Relaxed structures: P3121 GeO2(10-10) on Pnma LaFeO3(110)

2 cells of GeO2(10-10) on 1 of LaFeO3(110), with [0001] along [001]; the film is strained by −2.1% and −2.7% in the plane and +2.2% along its normal. The learned potential PET-MAD placed the film on the substrate, for up to three pairs of terminations. DFT then relaxed up to 6 Å on each side of the interface, with the rest of the substrate held and the rest of the film rigid, and the same atoms of each slab alone.

The interface (16 Fe, 30 Ge, 16 La and 108 O atoms), relaxed in r2SCAN+rVV10:
170
Lattice="5.5332 0 0 0 9.5853 0 0 0 53.76" pbc="T T F"
O 5.285 5.746 6.514
La 3.23 5.103 6.786
O 3.803 2.833 7.147
O 2.238 7.223 7.179
Fe 0.538 6.742 7.787
Fe 2.805 1.77 8.216
O 1.461 0.587 8.598
O 4.012 5.287 8.967
O 5.323 7.962 9.009
La 2.942 8.13 9.148
La 5.392 3.29 9.199
O 1.213 5.622 9.16
O 4.103 0.93 9.312
O 2.202 3.078 9.392
Fe 0.156 0.099 10.018
Fe 2.648 4.796 10.178
O 1.522 8.723 11.013
O 0.378 1.684 11.201
La 0.009 6.507 11.161
O 4.024 3.74 11.281
O 3.087 6.439 11.27
La 2.825 1.569 11.46
O 1.229 4.407 11.479
O 4.292 8.917 11.53
Fe 0 3.223 12.416
Fe 2.767 8.016 12.416
O 1.206 7.066 13.218
La 2.731 4.914 13.412
O 2.353 0.07 13.483
O 4.328 2.062 13.516
O 1.561 2.781 13.578
O 5.12 4.773 13.61
La 5.498 9.514 13.682
O 3.972 7.362 13.875
Fe 2.767 1.62 14.677
Fe 0 6.412 14.677
O 1.561 5.463 15.479
La 0.035 3.31 15.673
O 0.413 8.052 15.744
O 3.972 0.459 15.777
O 1.206 1.177 15.839
O 3.18 3.17 15.871
La 2.802 7.911 15.943
O 4.328 5.759 16.137
Fe 0 0.017 16.939
Fe 2.767 4.809 16.939
O 1.206 3.86 17.741
La 2.731 1.707 17.934
O 2.353 6.449 18.006
O 4.328 8.441 18.038
O 5.12 1.567 18.133
O 1.561 9.16 18.1
La 5.498 6.308 18.204
O 3.972 4.156 18.398
Fe 0.009 3.2 19.193
Fe 2.772 8.024 19.201
O 1.543 2.254 20.003
La 0.036 0.093 20.206
O 3.179 0.021 20.315
O 0.392 4.86 20.294
O 3.985 6.871 20.316
La 2.785 4.761 20.397
O 1.234 7.533 20.354
O 4.314 2.615 20.634
Fe 2.837 1.63 21.485
Fe 0.015 6.431 21.485
O 1.319 0.675 22.241
O 2.329 3.354 22.39
La 2.768 8.168 22.477
La 5.524 3.067 22.649
O 5.191 8.03 22.569
O 4.156 0.908 22.745
O 4.348 5.311 22.66
O 1.573 5.964 22.699
Fe 0.128 0.115 23.616
Fe 2.78 4.735 23.612
O 4.022 3.342 24.431
O 3.441 7.25 24.609
O 1.263 8.56 24.63
La 0.101 6.617 24.736
O 0.57 1.594 24.87
O 1.577 4.814 25.242
O 3.153 0.366 25.819
Ge 3.021 8.22 26.008
Ge 3.992 3.198 26.125
Ge 1.623 1.237 26.206
O 3.956 4.996 26.445
O 2.474 2.672 26.822
Ge 2.271 5.377 26.78
O 1.925 7.117 26.874
O 4.621 7.887 26.916
O 5.297 2.781 27.201
O 1.128 0.235 27.572
O 1.414 4.934 28.225
Ge 5.402 8.792 28.23
Ge 0.029 3.917 28.515
O 4.08 0.206 28.804
O 4.178 4.903 28.905
O 0.526 7.86 29.588
O 0.425 2.863 29.828
O 3.22 2.463 30.202
O 3.223 7.243 30.198
Ge 3.67 0.789 30.379
Ge 3.662 5.579 30.411
Ge 1.775 3.19 30.861
Ge 1.775 7.983 30.861
O 2.235 0.06 31.076
O 2.235 4.853 31.076
O 5.021 0.551 31.457
O 5.021 5.344 31.457
O 1.316 2.582 32.423
O 1.316 7.375 32.423
Ge 5.482 1.565 32.796
Ge 5.482 6.358 32.796
O 4.113 2.586 33.169
O 4.113 7.379 33.169
O 0.43 0.562 34.133
O 0.43 5.355 34.133
O 3.193 0.051 34.52
O 3.193 4.844 34.52
Ge 3.663 3.186 34.74
Ge 3.663 7.978 34.74
Ge 1.775 0.794 35.223
Ge 1.775 5.587 35.223
O 2.235 2.457 35.439
O 2.235 7.249 35.439
O 5.021 2.947 35.819
O 5.021 7.74 35.819
O 1.316 0.186 36.785
O 1.316 4.979 36.785
Ge 5.482 3.962 37.159
Ge 5.482 8.754 37.159
O 4.113 0.19 37.531
O 4.113 4.982 37.531
O 0.43 2.958 38.495
O 0.43 7.751 38.495
O 3.193 2.448 38.883
O 3.193 7.24 38.883
Ge 3.663 0.789 39.102
Ge 3.663 5.582 39.102
Ge 1.775 3.19 39.585
Ge 1.775 7.983 39.585
O 2.235 0.06 39.801
O 2.235 4.853 39.801
O 5.021 0.551 40.182
O 5.021 5.344 40.182
O 1.319 2.581 41.148
O 1.319 7.374 41.148
Ge 5.511 1.534 41.53
Ge 5.511 6.327 41.53
O 4.139 2.524 41.984
O 4.139 7.316 41.984
O 0.468 0.441 42.796
O 0.468 5.234 42.796
Ge 3.636 3.078 43.549
O 3.25 4.784 43.514
Ge 3.636 7.87 43.549
O 3.25 9.577 43.514
Ge 1.718 0.697 43.988
Ge 1.718 5.489 43.988
O 2.144 2.379 44.118
O 2.144 7.172 44.118
O 4.949 2.881 44.698
O 4.949 7.674 44.698
O 1.146 0.149 45.537
O 1.146 4.942 45.537
Ge 5.227 4.088 45.953
Ge 5.227 8.88 45.953
O 4.299 4.364 47.25
O 4.299 9.156 47.25

The strained slab of P3121 GeO2(10-10) alone (30 Ge and 60 O atoms), relaxed in r2SCAN+rVV10:
90
Lattice="5.5332 0 0 0 9.5853 0 0 0 35.84" pbc="T T F"
O 2.284 8.909 6.857
O 5.338 1.164 7.106
O 0.443 3.772 7.106
O 3.441 4.188 7.298
Ge 1.443 0.735 7.551
Ge 4.496 2.754 7.624
O 1.725 6.276 7.786
O 2.644 1.894 7.889
Ge 1.818 4.468 7.913
Ge 2.442 7.772 8.195
O 4.043 7.629 8.945
O 1.127 8.916 9.057
O 4.765 2.575 9.338
O 1.517 4.363 9.671
Ge 5.184 8.443 10.043
Ge 5.498 3.813 10.264
O 4.194 0.185 10.555
O 4.329 5.091 10.55
O 0.473 7.666 11.401
O 0.337 2.92 11.709
O 3.2 2.433 11.877
O 3.224 7.228 11.902
Ge 3.699 0.785 12.108
Ge 3.696 5.554 12.098
Ge 1.794 3.173 12.589
Ge 1.794 7.966 12.589
O 2.253 0.043 12.804
O 2.253 4.836 12.804
O 5.04 0.534 13.185
O 5.04 5.327 13.185
O 1.334 2.565 14.151
O 1.334 7.358 14.151
Ge 5.501 1.548 14.525
Ge 5.501 6.341 14.525
O 4.131 2.569 14.897
O 4.131 7.362 14.897
O 0.449 0.545 15.861
O 0.449 5.337 15.861
O 3.212 0.034 16.249
O 3.212 4.827 16.249
Ge 3.682 3.168 16.468
Ge 3.682 7.961 16.468
Ge 1.794 0.777 16.951
Ge 1.794 5.569 16.951
O 2.253 2.439 17.167
O 2.253 7.232 17.167
O 5.04 2.93 17.548
O 5.04 7.723 17.548
O 1.334 0.169 18.513
O 1.334 4.962 18.513
Ge 5.501 3.945 18.887
Ge 5.501 8.737 18.887
O 4.131 0.173 19.26
O 4.131 4.965 19.26
O 0.449 2.941 20.224
O 0.449 7.734 20.224
O 3.212 2.431 20.611
O 3.212 7.223 20.611
Ge 3.682 0.772 20.831
Ge 3.682 5.565 20.831
Ge 1.794 3.173 21.314
Ge 1.794 7.966 21.314
O 2.253 0.043 21.529
O 2.253 4.836 21.529
O 5.04 0.534 21.91
O 5.04 5.327 21.91
O 1.337 2.564 22.876
O 1.337 7.356 22.876
Ge 5.53 1.517 23.258
Ge 5.53 6.31 23.258
O 4.158 2.506 23.712
O 4.158 7.299 23.712
O 0.486 0.424 24.524
O 0.486 5.216 24.524
O 3.268 4.767 25.242
O 3.268 9.56 25.242
Ge 3.654 3.06 25.277
Ge 3.654 7.853 25.277
Ge 1.736 0.68 25.716
Ge 1.736 5.472 25.716
O 2.162 2.362 25.846
O 2.162 7.155 25.846
O 4.967 2.864 26.427
O 4.967 7.657 26.427
O 1.164 0.132 27.265
O 1.164 4.925 27.265
Ge 5.245 4.071 27.681
Ge 5.245 8.863 27.681
O 4.318 4.346 28.978
O 4.318 9.139 28.978

The interface (16 Fe, 30 Ge, 16 La and 108 O atoms), relaxed in r2SCAN+rVV10:
170
Lattice="5.5332 0 0 0 9.5853 0 0 0 53.76" pbc="T T F"
O 0.411 5.012 7.116
La 2.684 4.854 7.22
O 3.779 2.692 7.265
O 3.648 6.922 7.319
Fe 5.276 6.367 8.171
Fe 2.76 1.721 8.38
O 1.377 0.604 8.781
La 5.369 3.13 9.245
La 2.789 8.087 9.196
O 2.19 3.289 9.305
O 4.27 5.21 9.347
O 1.572 6.026 9.319
O 5.236 7.93 9.323
O 4.043 0.959 9.544
Fe 0.058 0.035 10.295
Fe 2.694 4.833 10.433
O 1.525 8.719 11.225
O 0.394 1.682 11.377
La 0.035 6.523 11.382
O 3.94 3.666 11.495
O 1.192 4.404 11.596
O 3.139 6.413 11.556
La 2.799 1.53 11.672
O 4.295 8.959 11.761
Fe 0 3.223 12.608
Fe 2.767 8.016 12.608
O 1.206 7.066 13.411
La 2.731 4.914 13.604
O 2.353 0.07 13.676
O 4.328 2.062 13.708
O 1.561 2.781 13.77
O 5.12 4.773 13.803
La 5.498 9.514 13.874
O 3.972 7.362 14.068
Fe 2.767 1.62 14.87
Fe 0 6.412 14.87
O 1.561 5.463 15.672
La 0.035 3.31 15.865
O 0.413 8.052 15.937
O 3.972 0.459 15.969
O 1.206 1.177 16.032
O 3.18 3.17 16.064
La 2.802 7.911 16.136
O 4.328 5.759 16.329
Fe 0 0.017 17.131
Fe 2.767 4.809 17.131
O 1.206 3.86 17.933
La 2.731 1.707 18.126
O 2.353 6.449 18.198
O 4.328 8.441 18.23
O 5.12 1.567 18.325
O 1.561 9.16 18.293
La 5.498 6.308 18.397
O 3.972 4.156 18.59
Fe 0.006 3.201 19.412
Fe 2.765 8.018 19.382
O 1.568 2.243 20.179
La 0.032 0.15 20.418
O 0.412 4.892 20.398
O 3.952 6.846 20.506
O 1.198 7.585 20.522
O 3.157 0.005 20.598
La 2.791 4.704 20.587
O 4.353 2.603 20.894
Fe 0.016 6.39 21.584
Fe 2.764 1.663 21.745
O 1.195 0.729 22.557
O 2.285 3.363 22.581
La 2.733 8.185 22.611
O 5.159 7.954 22.723
O 4.411 5.201 22.784
O 1.576 6.028 22.772
O 4.102 0.968 23.061
La 5.436 3.003 23.076
Fe 2.764 4.867 23.756
Fe 5.427 9.458 23.874
O 1.527 8.611 24.685
La 5.53 6.423 24.812
O 3.8 3.543 24.999
O 1.231 4.275 25.001
O 3.167 6.446 25.023
O 4.303 8.661 25.184
Ge 2.727 8.032 25.881
Ge 2.407 3.473 26.057
O 1.585 1.967 26.459
O 1.295 7.048 26.695
O 2.969 8.88 27.445
O 2.853 4.304 27.547
O 0.171 4.862 27.752
O 0.297 9.504 27.853
Ge 0.816 1.565 27.983
Ge 0.788 6.448 28.227
O 4.806 2.352 28.294
Ge 4.333 4.019 28.44
Ge 4.353 8.815 28.487
O 4.83 7.159 28.789
O 1.95 1.879 29.28
O 2.092 6.602 29.343
O 3.932 9.483 30.036
O 3.977 4.492 30.084
Ge 2.518 0.789 30.521
Ge 2.613 5.484 30.562
O 1.241 4.469 30.921
O 1.216 9.284 30.922
O 3.064 1.724 31.882
O 3.064 6.516 31.882
O 0.294 2.234 32.27
O 0.294 7.027 32.27
Ge 0.764 3.893 32.489
Ge 0.764 8.685 32.489
Ge 4.409 1.492 32.972
Ge 4.409 6.284 32.972
O 4.869 4.622 33.188
O 4.869 9.414 33.188
O 2.122 4.131 33.569
O 2.122 8.923 33.569
O 3.95 2.099 34.534
O 3.95 6.892 34.534
Ge 2.583 3.117 34.908
Ge 2.583 7.909 34.908
O 1.214 2.096 35.281
O 1.214 6.888 35.281
O 3.064 4.12 36.245
O 3.064 8.913 36.245
O 0.294 4.63 36.632
O 0.294 9.423 36.632
Ge 0.764 1.496 36.851
Ge 0.764 6.289 36.851
Ge 4.409 3.888 37.334
Ge 4.409 8.681 37.334
O 4.869 2.225 37.55
O 4.869 7.018 37.55
O 2.122 1.734 37.931
O 2.122 6.527 37.931
O 3.95 4.496 38.897
O 3.95 9.288 38.897
Ge 2.583 0.72 39.27
Ge 2.583 5.513 39.27
O 1.214 4.492 39.643
O 1.214 9.285 39.643
O 3.064 1.724 40.607
O 3.064 6.516 40.607
O 0.294 2.234 40.994
O 0.294 7.027 40.994
Ge 0.764 3.893 41.214
Ge 0.764 8.685 41.214
Ge 4.405 1.49 41.694
Ge 4.405 6.283 41.694
O 4.874 4.624 41.917
O 4.874 9.416 41.917
O 2.114 4.157 42.293
O 2.114 8.95 42.293
O 3.908 2.075 43.254
O 3.908 6.867 43.254
Ge 2.586 3.149 43.632
Ge 2.586 7.942 43.632
O 1.159 2.339 44.194
O 1.159 7.131 44.194
O 3.341 4.276 44.787
O 3.341 9.068 44.787
O 0.567 0.026 45.689
Ge 4.706 3.85 45.708
O 0.567 4.819 45.689
Ge 4.706 8.643 45.708
Ge 1.17 1.696 45.894
Ge 1.17 6.488 45.894
O 5.129 2.387 46.447
O 5.129 7.18 46.447
O 2.612 1.927 46.661
O 2.612 6.719 46.661

The strained slab of P3121 GeO2(10-10) alone (30 Ge and 60 O atoms), relaxed in r2SCAN+rVV10:
90
Lattice="5.5332 0 0 0 9.5853 0 0 0 34.56" pbc="T T F"
O 4.094 1.4 7.539
O 1.335 1.952 7.515
O 4.128 6.198 7.549
O 1.361 6.729 7.519
Ge 0.042 1.292 8.461
Ge 2.786 2.114 8.452
Ge 0.071 6.085 8.481
Ge 2.811 6.901 8.454
O 3.237 3.755 8.827
O 3.241 8.544 8.842
O 0.389 4.453 8.969
O 0.384 9.249 8.95
Ge 4.648 3.721 9.904
Ge 4.66 8.518 9.909
O 2.342 1.465 10.027
O 5.171 2.065 10.016
O 2.357 6.246 10.024
O 5.196 6.866 10.03
O 4.111 4.375 11.409
O 4.115 9.179 11.408
Ge 2.695 0.636 11.499
Ge 2.696 5.424 11.502
O 1.288 9.249 11.849
O 1.286 4.458 11.85
O 3.073 1.726 12.814
O 3.073 6.519 12.814
O 0.302 2.237 13.201
O 0.302 7.029 13.201
Ge 0.773 3.895 13.42
Ge 0.773 8.688 13.42
Ge 4.418 1.494 13.903
Ge 4.418 6.287 13.903
O 4.878 4.624 14.119
O 4.878 9.417 14.119
O 2.131 4.133 14.5
O 2.131 8.926 14.5
O 3.958 2.102 15.466
O 3.958 6.895 15.466
Ge 2.592 3.119 15.839
Ge 2.592 7.912 15.839
O 1.222 2.098 16.212
O 1.222 6.891 16.212
O 3.073 4.122 17.176
O 3.073 8.915 17.176
O 0.302 4.633 17.563
O 0.302 9.426 17.563
Ge 0.773 1.499 17.783
Ge 0.773 6.292 17.783
Ge 4.418 3.891 18.266
Ge 4.418 8.683 18.266
O 4.878 2.228 18.481
O 4.878 7.021 18.481
O 2.131 1.737 18.862
O 2.131 6.529 18.862
O 3.958 4.498 19.828
O 3.958 9.291 19.828
Ge 2.592 0.723 20.202
Ge 2.592 5.515 20.202
O 1.222 4.495 20.574
O 1.222 9.287 20.574
O 3.073 1.726 21.538
O 3.073 6.519 21.538
O 0.302 2.237 21.926
O 0.302 7.029 21.926
Ge 0.773 3.895 22.145
Ge 0.773 8.688 22.145
Ge 4.413 1.493 22.625
Ge 4.413 6.285 22.625
O 4.883 4.626 22.849
O 4.883 9.419 22.849
O 2.122 4.159 23.225
O 2.122 8.952 23.225
O 3.916 2.077 24.185
O 3.916 6.87 24.185
Ge 2.594 3.152 24.564
Ge 2.594 7.944 24.564
O 1.168 2.341 25.125
O 1.168 7.134 25.125
O 3.35 4.278 25.719
O 3.35 9.071 25.719
O 0.576 0.029 26.621
Ge 4.715 3.853 26.639
O 0.576 4.821 26.621
Ge 4.715 8.645 26.639
Ge 1.178 1.698 26.825
Ge 1.178 6.491 26.825
O 5.137 2.39 27.379
O 5.137 7.182 27.379
O 2.621 1.929 27.592
O 2.621 6.722 27.592

The interface (16 Fe, 30 Ge, 16 La and 108 O atoms), relaxed in r2SCAN+rVV10:
170
Lattice="5.5332 0 0 0 9.5853 0 0 0 53.76" pbc="T T F"
O 5.285 5.746 6.889
La 3.23 5.103 7.162
O 3.803 2.833 7.523
O 2.238 7.223 7.555
Fe 0.538 6.742 8.162
Fe 2.805 1.77 8.591
O 1.461 0.587 8.973
O 4.012 5.287 9.343
O 5.323 7.962 9.384
O 1.213 5.622 9.536
La 2.942 8.13 9.523
La 5.392 3.29 9.574
O 4.103 0.93 9.687
O 2.202 3.078 9.767
Fe 0.156 0.099 10.394
Fe 2.648 4.796 10.553
O 1.522 8.723 11.388
La 0.009 6.507 11.536
O 0.378 1.684 11.576
O 3.087 6.439 11.645
O 4.024 3.74 11.656
La 2.825 1.569 11.836
O 1.229 4.407 11.855
O 4.292 8.917 11.905
Fe 0 3.223 12.791
Fe 2.767 8.016 12.791
O 1.206 7.066 13.593
La 2.731 4.914 13.787
O 2.353 0.07 13.859
O 4.328 2.062 13.891
O 1.561 2.781 13.953
O 5.12 4.773 13.986
La 5.498 9.514 14.057
O 3.972 7.362 14.251
Fe 2.767 1.62 15.053
Fe 0 6.412 15.053
O 1.561 5.463 15.855
La 0.035 3.31 16.048
O 0.413 8.052 16.12
O 3.972 0.459 16.152
O 1.206 1.177 16.215
O 3.18 3.17 16.247
La 2.802 7.911 16.319
O 4.328 5.759 16.512
Fe 0 0.017 17.314
Fe 2.767 4.809 17.314
O 1.206 3.86 18.116
La 2.731 1.707 18.309
O 2.353 6.449 18.381
O 4.328 8.441 18.413
O 5.12 1.567 18.508
O 1.561 9.16 18.476
La 5.498 6.308 18.58
O 3.972 4.156 18.773
Fe 0 3.188 19.594
Fe 2.771 8.021 19.565
O 1.579 2.251 20.381
La 0.051 0.13 20.611
O 3.955 6.827 20.61
La 2.748 4.741 20.73
O 0.344 4.838 20.683
O 1.222 7.493 20.666
O 3.146 9.566 20.838
O 4.369 2.543 21.044
Fe 5.478 6.447 21.791
Fe 2.822 1.661 21.956
O 5.168 8.185 22.634
O 2.402 3.424 22.718
O 1.249 0.785 22.79
La 2.658 8.139 22.809
O 4.21 5.547 23.036
La 5.52 3.095 23.145
O 1.39 5.965 23.051
O 4.169 1.168 23.358
Fe 2.662 4.87 23.974
Fe 5.411 9.466 24
O 3.915 8.383 24.871
O 1.243 8.505 24.976
O 1.487 3.6 25.224
O 4.125 4.113 25.188
La 5.461 6.264 25.171
O 2.256 6.241 25.609
Ge 2.685 7.923 26.075
Ge 2.904 3.404 26.247
O 3.626 1.861 26.701
O 4.239 7.196 26.99
O 2.199 8.795 27.544
O 2.583 4.209 27.79
O 5.313 4.969 27.881
O 4.995 9.521 28.124
Ge 4.494 1.588 28.196
O 0.511 2.386 28.409
Ge 4.59 6.463 28.504
Ge 1.06 4.02 28.623
Ge 0.936 8.8 28.731
O 0.437 7.211 29.265
O 3.437 1.939 29.547
O 3.181 6.523 29.494
O 1.437 9.553 30.207
O 1.35 4.458 30.294
Ge 2.847 0.82 30.744
Ge 2.698 5.471 30.786
O 4.121 9.282 31.144
O 4.093 4.489 31.15
O 2.27 1.727 32.106
O 2.27 6.52 32.106
O 5.041 2.238 32.493
O 5.041 7.03 32.493
Ge 4.571 3.896 32.713
Ge 4.571 8.689 32.713
Ge 0.925 1.495 33.196
Ge 0.925 6.288 33.196
O 0.466 4.625 33.411
O 0.466 9.418 33.411
O 3.212 4.134 33.792
O 3.212 8.927 33.792
O 1.385 2.103 34.758
O 1.385 6.896 34.758
Ge 2.752 3.12 35.132
Ge 2.752 7.913 35.132
O 4.121 2.099 35.504
O 4.121 6.892 35.504
O 2.27 4.123 36.468
O 2.27 8.916 36.468
O 5.041 4.634 36.856
O 5.041 9.427 36.856
Ge 4.571 1.5 37.075
Ge 4.571 6.293 37.075
Ge 0.925 3.892 37.558
Ge 0.925 8.684 37.558
O 0.466 2.229 37.774
O 0.466 7.022 37.774
O 3.212 1.738 38.155
O 3.212 6.531 38.155
O 1.385 4.499 39.12
O 1.385 9.292 39.12
Ge 2.752 0.724 39.494
Ge 2.752 5.516 39.494
O 4.121 4.496 39.867
O 4.121 9.288 39.867
O 2.27 1.727 40.831
O 2.27 6.52 40.831
O 5.041 2.238 41.218
O 5.041 7.03 41.218
Ge 4.571 3.896 41.438
Ge 4.571 8.689 41.438
Ge 0.93 1.494 41.917
Ge 0.93 6.287 41.917
O 0.46 4.627 42.141
O 0.46 9.42 42.141
O 3.221 4.16 42.517
O 3.221 8.953 42.517
O 1.427 2.078 43.477
O 1.427 6.871 43.477
Ge 2.749 3.153 43.856
Ge 2.749 7.945 43.856
O 4.175 2.342 44.418
O 4.175 7.135 44.418
O 1.993 4.279 45.011
O 1.993 9.072 45.011
O 4.767 0.029 45.913
Ge 0.628 3.854 45.932
O 4.767 4.822 45.913
Ge 0.628 8.646 45.932
Ge 4.165 1.699 46.117
Ge 4.165 6.492 46.117
O 0.206 2.391 46.671
O 0.206 7.183 46.671
O 2.722 1.93 46.885
O 2.722 6.723 46.885
